Relaxed structures: Fm-3m Rh(100) on Fm-3m VN(100)

5 cells of Rh(100) on 4 of VN(100), with [031] along [011]; the film is strained by −3.4% and −3.4% in the plane and +3.0% along its normal. The learned potential PET-MAD placed the film on the substrate, for up to three pairs of terminations. DFT then relaxed up to 6 Å on each side of the interface, with the rest of the substrate held and the rest of the film rigid, and the same atoms of each slab alone.

The interface (N24Rh35V24), relaxed in r2SCAN+rVV10:
83
Lattice="5.7975 0 0 0 5.7975 0 0 0 38.4" pbc="T T F"
N 0.005 0.003 7.132
N 2.903 0.003 7.132
N 0.005 2.902 7.132
N 2.903 2.902 7.132
V 1.45 1.45 7.381
V 4.349 1.45 7.381
V 1.45 4.349 7.381
V 4.349 4.349 7.381
V 0.002 2.895 9.182
V 2.901 2.895 9.182
V 0.002 5.794 9.182
V 2.901 5.794 9.182
N 1.453 1.447 9.293
N 4.352 1.447 9.293
N 1.453 4.346 9.293
N 4.352 4.346 9.293
N 0 0 11.328
N 2.899 0 11.328
V 1.449 1.449 11.328
V 4.348 1.449 11.328
N 0 2.899 11.328
N 2.899 2.899 11.328
V 1.449 4.348 11.328
V 4.348 4.348 11.328
N 4.351 1.331 13.288
N 1.452 1.554 13.301
N 1.454 4.243 13.315
N 4.349 4.453 13.286
V 2.741 0.003 13.411
V 3.074 2.89 13.365
V 5.628 2.892 13.365
V 0.17 5.792 13.392
V 1.429 1.311 15.253
V 4.351 1.543 15.266
V 4.346 4.217 15.261
V 1.498 4.435 15.285
N 0.054 2.888 15.423
N 2.843 2.875 15.409
N 5.77 5.769 15.434
N 2.939 5.794 15.485
N 4.382 1.453 17.264
N 4.354 4.311 17.285
V 2.986 2.987 17.423
N 1.449 1.416 17.463
N 1.481 4.344 17.492
V 5.786 5.604 17.469
V 2.969 0.162 17.622
V 5.737 2.8 17.595
Rh 0.989 1.032 19.446
Rh 2.162 4.442 19.479
Rh 3.321 2.147 19.766
Rh 5.645 3.334 19.819
Rh 4.48 5.633 19.755
Rh 2.716 0.406 21.643
Rh 5.089 1.559 21.637
Rh 3.872 3.901 21.648
Rh 1.599 2.734 21.667
Rh 0.448 5.07 21.664
Rh 1.008 0.995 23.607
Rh 3.332 2.154 23.585
Rh 5.646 3.31 23.573
Rh 2.165 4.478 23.606
Rh 4.483 5.632 23.576
Rh 2.748 0.415 25.542
Rh 5.067 1.574 25.542
Rh 1.588 2.734 25.542
Rh 3.907 3.893 25.542
Rh 0.429 5.053 25.542
Rh 1.009 0.995 27.488
Rh 3.328 2.155 27.488
Rh 5.647 3.314 27.488
Rh 2.169 4.474 27.488
Rh 4.488 5.633 27.488
Rh 2.75 0.414 29.429
Rh 5.069 1.573 29.429
Rh 1.591 2.733 29.429
Rh 3.91 3.892 29.429
Rh 0.431 5.052 29.429
Rh 1.014 0.995 31.328
Rh 3.333 2.154 31.328
Rh 5.652 3.314 31.328
Rh 2.173 4.473 31.328
Rh 4.492 5.633 31.328

The strained slab of Fm-3m Rh(100) alone (Rh35), relaxed in r2SCAN+rVV10:
35
Lattice="5.7975 0 0 0 5.7975 0 0 0 25.6" pbc="T T F"
Rh 1.042 0.895 7.013
Rh 3.36 2.055 7.014
Rh 5.681 3.214 7.014
Rh 2.201 4.374 7.014
Rh 4.521 5.533 7.014
Rh 2.778 0.315 8.914
Rh 5.097 1.474 8.914
Rh 1.619 2.634 8.914
Rh 3.937 3.793 8.913
Rh 0.459 4.953 8.913
Rh 1.037 0.896 10.854
Rh 3.356 2.055 10.855
Rh 5.675 3.215 10.855
Rh 2.196 4.374 10.855
Rh 4.515 5.533 10.855
Rh 2.776 0.316 12.801
Rh 5.095 1.475 12.801
Rh 1.616 2.635 12.801
Rh 3.935 3.794 12.801
Rh 0.457 4.954 12.801
Rh 1.037 0.896 14.748
Rh 3.356 2.055 14.748
Rh 5.675 3.215 14.748
Rh 2.197 4.375 14.748
Rh 4.516 5.534 14.748
Rh 2.778 0.315 16.688
Rh 5.097 1.474 16.688
Rh 1.619 2.634 16.688
Rh 3.938 3.793 16.688
Rh 0.459 4.953 16.688
Rh 1.042 0.896 18.587
Rh 3.361 2.055 18.587
Rh 5.68 3.215 18.587
Rh 2.201 4.374 18.587
Rh 4.52 5.534 18.587
